Relaxed surfaces of LiGa3Ni8O16 (C2)

Miller indices refer to the conventional cell with roughly a = 8.2 Å, b = 8.1 Å, c = 8.2 Å, beta = 89.7°. A slab's termination, or an adsorbate's site, needn't be the most stable one. Unless it was free, the lattice is the bulk crystal's, which may come from another functional.

A (001) slab (12 Ga, 4 Li, 32 Ni and 64 O atoms, net moment 8 μB), relaxed in r2SCAN:
112
Lattice="8.0693 0 0 0 8.2127 0 0 0 30.4958" pbc="T T F"
Li 0.015 0.007 7.374
O 3.175 0.854 8.027
O 0.882 3.242 8.034
O 7.227 4.972 8.014
O 4.92 7.35 8.034
Ni 5.042 1.004 8.139
O 5.202 2.889 8.14
Ni 7.091 3.097 8.141
O 1.143 7.022 8.142
O 6.957 1.176 8.211
Ni 1.018 5.1 8.151
Ni 3.067 7.194 8.162
O 2.907 5.298 8.287
Ni 2.038 2.066 8.947
Ni 6.028 6.117 8.94
Ga 5.004 3.126 10.045
O 5.138 1.13 10.135
Ni 7.048 1.055 10.138
O 6.97 3.08 10.122
O 1.082 5.244 10.146
Ni 3.005 5.169 10.146
Ga 0.972 7.211 10.1
O 2.925 7.19 10.141
O 0.888 0.97 10.16
O 3.064 3.139 10.226
O 4.922 5.081 10.179
O 7.096 7.23 10.209
Ga 4.052 0.028 11.151
Ga 0.005 4.126 11.152
O 7.101 0.997 12.059
Ni 3.013 3.089 12.14
O 4.933 3.174 12.098
O 3.067 5.103 12.057
Ni 7.042 7.195 12.138
O 0.895 7.287 12.112
Ga 0.991 1.049 12.198
O 2.948 1.071 12.186
O 1.081 3.019 12.16
Ga 5.026 5.149 12.197
O 6.982 5.174 12.193
O 5.113 7.125 12.163
Ni 6.052 2.098 13.258
Ni 2.018 6.203 13.268
O 2.927 3.01 14.016
O 6.957 7.116 14.017
O 1.114 1.219 14.126
O 5.146 5.325 14.127
O 4.966 0.931 14.249
Ni 3.038 1.072 14.209
Ni 1.033 3.118 14.206
O 0.927 5.031 14.249
Ni 7.07 5.174 14.209
Ni 5.068 7.227 14.207
O 7.183 3.21 14.272
O 3.153 7.326 14.275
Li 0.004 0.045 15.245
Li 4.039 4.145 15.25
O 3.149 0.98 16.224
O 0.932 3.259 16.246
O 7.187 5.077 16.221
O 4.962 7.372 16.247
Ni 5.067 1.072 16.29
Ni 7.073 3.118 16.287
Ni 1.033 5.176 16.289
Ni 3.035 7.229 16.287
O 5.149 2.971 16.37
O 1.111 7.078 16.369
O 6.961 1.18 16.48
O 2.923 5.287 16.479
Ni 2.017 2.092 17.238
Ni 6.053 6.2 17.228
O 5.115 1.171 18.336
Ga 5.026 3.141 18.298
O 6.982 3.119 18.31
O 1.079 5.278 18.333
O 2.947 7.229 18.303
Ga 0.991 7.254 18.298
O 0.898 1.016 18.398
Ni 7.048 1.101 18.356
O 3.066 3.193 18.436
O 4.93 5.116 18.384
Ni 3.007 5.207 18.358
O 7.102 7.3 18.439
Ga 4.039 0.064 19.344
Ga 0.017 4.162 19.345
O 7.099 1.051 20.27
O 4.923 3.22 20.336
O 3.061 5.173 20.287
O 5.117 7.158 20.349
Ni 7.04 7.234 20.35
O 0.887 7.322 20.317
O 2.936 1.11 20.374
O 1.103 3.06 20.36
Ni 3.014 3.135 20.358
Ga 5.007 5.191 20.396
O 6.96 5.212 20.354
Ga 0.97 1.064 20.45
Ni 6.073 2.124 21.549
Ni 1.994 6.286 21.556
O 6.942 7.105 22.208
O 2.923 3.014 22.285
Ni 7.102 5.209 22.334
Ni 5.053 7.302 22.344
Ni 3.056 1.093 22.355
O 1.167 1.301 22.356
Ni 1.007 3.186 22.357
O 5.178 5.381 22.354
O 4.916 0.949 22.462
O 7.21 3.336 22.469
O 0.885 5.053 22.462
O 3.193 7.431 22.482
Li 4.05 4.183 23.122

A (001) slab with OH added as an adsorbate (12 Ga, 1 H, 4 Li, 32 Ni and 65 O atoms, net moment 7 μB), relaxed in r2SCAN with the first 57 atoms held:
114
Lattice="8.0693 0 0 0 8.2127 0 0 0 30.4958" pbc="T T F"
Li 0.015 0.007 6.124
O 3.175 0.854 6.777
O 0.882 3.242 6.784
O 7.227 4.972 6.764
O 4.92 7.35 6.784
Ni 5.042 1.004 6.889
O 5.202 2.889 6.89
Ni 7.091 3.097 6.891
Ni 1.018 5.1 6.901
O 1.143 7.022 6.892
Ni 3.067 7.194 6.912
O 6.957 1.176 6.961
O 2.907 5.298 7.037
Ni 2.038 2.066 7.697
Ni 6.028 6.117 7.69
Ga 5.004 3.126 8.795
O 0.888 0.97 8.91
O 5.138 1.13 8.885
Ni 7.048 1.055 8.888
O 6.97 3.08 8.872
O 4.922 5.081 8.929
O 1.082 5.244 8.896
Ni 3.005 5.169 8.896
Ga 0.972 7.211 8.85
O 2.925 7.19 8.891
O 3.064 3.139 8.976
O 7.096 7.23 8.959
Ga 4.052 0.028 9.901
Ga 0.005 4.126 9.902
O 7.101 0.997 10.809
O 4.933 3.174 10.848
O 3.067 5.103 10.807
Ga 0.991 1.049 10.948
O 2.948 1.071 10.936
O 1.081 3.019 10.91
Ni 3.013 3.089 10.89
Ga 5.026 5.149 10.947
O 6.982 5.174 10.943
O 5.113 7.125 10.913
Ni 7.042 7.195 10.888
O 0.895 7.287 10.862
Ni 6.052 2.098 12.008
Ni 2.018 6.203 12.018
O 2.927 3.01 12.766
O 6.957 7.116 12.767
O 1.114 1.219 12.876
O 5.146 5.325 12.877
O 4.966 0.931 12.999
Ni 3.038 1.072 12.959
Ni 1.033 3.118 12.956
O 7.183 3.21 13.022
O 0.927 5.031 12.999
Ni 7.07 5.174 12.959
Ni 5.068 7.227 12.957
O 3.153 7.326 13.025
Li 0.004 0.045 13.995
Li 4.039 4.145 14
O 3.155 0.983 14.973
Ni 5.072 1.073 15.039
Ni 7.077 3.12 15.039
O 0.931 3.26 14.994
O 7.188 5.079 14.972
Ni 1.031 5.176 15.043
Ni 3.036 7.229 15.036
O 4.964 7.37 14.996
O 5.154 2.973 15.124
O 1.109 7.079 15.123
O 6.966 1.183 15.23
O 2.919 5.283 15.228
Ni 2.016 2.09 15.983
Ni 6.052 6.2 15.98
Ga 5.036 3.145 17.049
O 2.945 7.23 17.05
Ga 0.99 7.257 17.048
Ni 7.05 1.104 17.108
O 5.12 1.171 17.082
O 6.997 3.124 17.064
O 4.925 5.117 17.132
Ni 3.009 5.208 17.103
O 1.082 5.273 17.096
O 0.897 1.03 17.155
O 3.063 3.192 17.191
O 7.101 7.301 17.189
Ga 4.046 0.06 18.088
Ga 0.015 4.168 18.119
O 7.1 1.046 19.024
O 3.065 5.167 19.026
O 2.935 1.114 19.105
Ni 3.022 3.128 19.086
O 4.943 3.212 19.065
O 6.946 5.221 19.103
O 5.109 7.151 19.101
Ni 7.034 7.233 19.101
O 0.889 7.335 19.058
Ga 0.968 1.07 19.197
O 1.073 3.077 19.195
Ga 5.002 5.178 19.167
Ni 6.082 2.135 20.295
Ni 2.008 6.311 20.265
O 2.97 3.026 20.943
O 6.933 7.092 20.958
Ni 3.084 1.102 21.09
O 1.199 1.313 21.1
Ni 1.062 3.198 21.13
O 0.896 5.08 21.109
Ni 7.107 5.192 21.081
O 5.152 5.362 21.126
Ni 5.057 7.29 21.096
O 4.934 0.943 21.193
O 7.255 3.324 21.182
O 3.198 7.434 21.229
Li 3.782 4.346 21.988
O 1.285 3.267 22.92
H 1.027 2.382 23.209

A (001) slab with O2H added as an adsorbate (12 Ga, 1 H, 4 Li, 32 Ni and 66 O atoms, net moment 7 μB), relaxed in r2SCAN with the first 57 atoms held:
115
Lattice="8.0693 0 0 0 8.2127 0 0 0 30.4958" pbc="T T F"
Li 0.015 0.007 6.124
O 3.175 0.854 6.777
O 0.882 3.242 6.784
O 7.227 4.972 6.764
O 4.92 7.35 6.784
Ni 5.042 1.004 6.889
O 5.202 2.889 6.89
Ni 7.091 3.097 6.891
Ni 1.018 5.1 6.901
O 1.143 7.022 6.892
Ni 3.067 7.194 6.912
O 6.957 1.176 6.961
O 2.907 5.298 7.037
Ni 2.038 2.066 7.697
Ni 6.028 6.117 7.69
Ga 5.004 3.126 8.795
O 0.888 0.97 8.91
O 5.138 1.13 8.885
Ni 7.048 1.055 8.888
O 6.97 3.08 8.872
O 4.922 5.081 8.929
O 1.082 5.244 8.896
Ni 3.005 5.169 8.896
Ga 0.972 7.211 8.85
O 2.925 7.19 8.891
O 3.064 3.139 8.976
O 7.096 7.23 8.959
Ga 4.052 0.028 9.901
Ga 0.005 4.126 9.902
O 7.101 0.997 10.809
O 4.933 3.174 10.848
O 3.067 5.103 10.807
Ga 0.991 1.049 10.948
O 2.948 1.071 10.936
O 1.081 3.019 10.91
Ni 3.013 3.089 10.89
Ga 5.026 5.149 10.947
O 6.982 5.174 10.943
O 5.113 7.125 10.913
Ni 7.042 7.195 10.888
O 0.895 7.287 10.862
Ni 6.052 2.098 12.008
Ni 2.018 6.203 12.018
O 2.927 3.01 12.766
O 6.957 7.116 12.767
O 1.114 1.219 12.876
O 5.146 5.325 12.877
O 4.966 0.931 12.999
Ni 3.038 1.072 12.959
Ni 1.033 3.118 12.956
O 7.183 3.21 13.022
O 0.927 5.031 12.999
Ni 7.07 5.174 12.959
Ni 5.068 7.227 12.957
O 3.153 7.326 13.025
Li 0.004 0.045 13.995
Li 4.039 4.145 14
O 3.153 0.982 14.973
Ni 5.07 1.071 15.039
Ni 7.074 3.119 15.038
O 0.929 3.259 14.994
O 7.185 5.079 14.972
Ni 1.029 5.175 15.042
Ni 3.034 7.228 15.036
O 4.962 7.368 14.996
O 5.152 2.971 15.123
O 1.107 7.078 15.123
O 6.964 1.181 15.23
O 2.917 5.282 15.227
Ni 2.012 2.087 15.983
Ni 6.049 6.198 15.98
Ga 5.033 3.141 17.05
Ga 0.987 7.255 17.049
Ni 7.047 1.102 17.108
O 5.118 1.168 17.081
O 6.994 3.121 17.061
O 4.92 5.114 17.131
Ni 3.005 5.206 17.102
O 1.078 5.271 17.094
O 2.942 7.227 17.05
O 0.893 1.028 17.156
O 3.06 3.188 17.191
O 7.097 7.299 17.189
Ga 4.044 0.058 18.088
Ga 0.012 4.164 18.115
O 7.095 1.045 19.025
O 3.058 5.16 19.024
O 2.932 1.11 19.103
Ni 3.02 3.122 19.085
O 4.943 3.208 19.066
O 6.942 5.217 19.099
O 5.104 7.146 19.101
Ni 7.029 7.231 19.1
O 0.882 7.332 19.059
Ga 0.963 1.07 19.201
O 1.068 3.075 19.191
Ga 4.995 5.173 19.166
Ni 6.087 2.133 20.304
Ni 2.013 6.311 20.262
O 2.972 3.019 20.941
O 6.926 7.087 20.957
Ni 3.078 1.101 21.091
O 1.202 1.318 21.098
Ni 1.077 3.207 21.139
O 0.877 5.094 21.134
Ni 7.092 5.192 21.073
O 5.151 5.357 21.122
Ni 5.05 7.288 21.098
O 4.928 0.941 21.193
O 7.258 3.328 21.198
O 3.192 7.433 21.232
Li 3.867 4.271 22.045
O 1.307 3.261 22.956
H 1.674 5.093 23.117
O 2.225 4.304 23.263
